Relaxed surfaces of HfThN2 (R-3m)

Miller indices refer to the conventional cell with roughly a = 3.4 Å, c = 17.0 Å. A slab's termination, or an adsorbate's site, needn't be the most stable one. Unless it was free, the lattice is the bulk crystal's, which may come from another functional.

A (10-17) slab (14 Hf, 28 N and 14 Th atoms), relaxed in r2SCAN:
56
Lattice="6.6333 0 0 -1.6583 8.9311 0 0 0 28.9094" pbc="T T F"
Th -0.003 5.315 7.796
N 1.545 3.927 8.53
N 5.091 3.925 8.535
Hf 3.316 2.557 8.918
Hf 0.004 2.355 9.05
N 1.715 1.019 9.078
N 4.923 1.015 9.06
Th 1.655 8.125 9.579
Th 4.949 8.027 9.652
N -0.004 6.083 10.166
N 3.329 6.183 10.395
Hf 1.697 4.709 10.665
Hf 4.947 4.687 10.679
N 3.315 3.155 10.891
N 0.005 3.128 10.978
Th 1.664 1.225 11.668
Th 4.967 1.214 11.661
N 1.664 8.289 12.285
N 4.968 8.287 12.277
Hf 0.004 6.813 12.527
Hf 3.311 6.804 12.543
N 1.647 5.305 12.779
N 4.988 5.302 12.794
Th 0.002 3.402 13.519
Th 3.315 3.4 13.52
N 1.661 1.503 14.245
N 4.972 1.498 14.21
Hf 3.318 0 14.457
Hf 6.632 0 14.452
N -0.003 7.428 14.665
N 3.32 7.433 14.7
Th 1.656 5.529 15.391
Th 4.976 5.532 15.39
N 0.011 3.626 16.13
N 3.303 3.629 16.116
Hf 1.654 2.118 16.383
Hf 4.981 2.127 16.366
N -0.005 0.642 16.625
N 3.324 0.644 16.633
Th -0.006 7.706 17.241
Th 3.324 7.717 17.248
N 1.654 5.804 17.931
N 4.976 5.776 18.018
Hf -0.039 4.222 18.245
Hf 3.344 4.244 18.231
N 4.963 2.748 18.515
N 1.662 2.848 18.743
Th 0.003 0.806 19.33
Th 3.342 0.904 19.257
N -0.057 7.912 19.831
N 3.368 7.916 19.849
Hf 1.654 6.577 19.86
Hf 4.976 6.374 19.992
N 0.114 5.004 20.38
N 3.201 5.006 20.374
Th 1.661 3.616 21.113

A (0001) slab (6 Hf, 12 N and 6 Th atoms), relaxed in r2SCAN:
24
Lattice="3.3166 0 0 0 5.7446 0 0 0 33.3294" pbc="T T F"
Th 0 0.278 8.1
N 1.658 4.906 9.474
N 0 1.83 9.614
Hf 0 3.83 10.673
Hf 1.658 1.001 10.895
N 1.658 2.919 11.893
N 0 5.7 11.94
Th 0 1.921 13.729
Th 1.658 4.781 13.699
N 1.658 0.958 15.475
N 0 3.826 15.471
Hf 0 0 16.665
Hf 1.658 2.872 16.665
N 0 1.918 17.858
N 1.658 4.787 17.854
Th 1.658 0.963 19.631
Th 0 3.823 19.601
N 0 0.044 21.39
N 1.658 2.826 21.437
Hf 1.658 4.744 22.434
Hf 0 1.914 22.657
N 0 3.915 23.715
N 1.658 0.838 23.855
Th 0 5.467 25.23
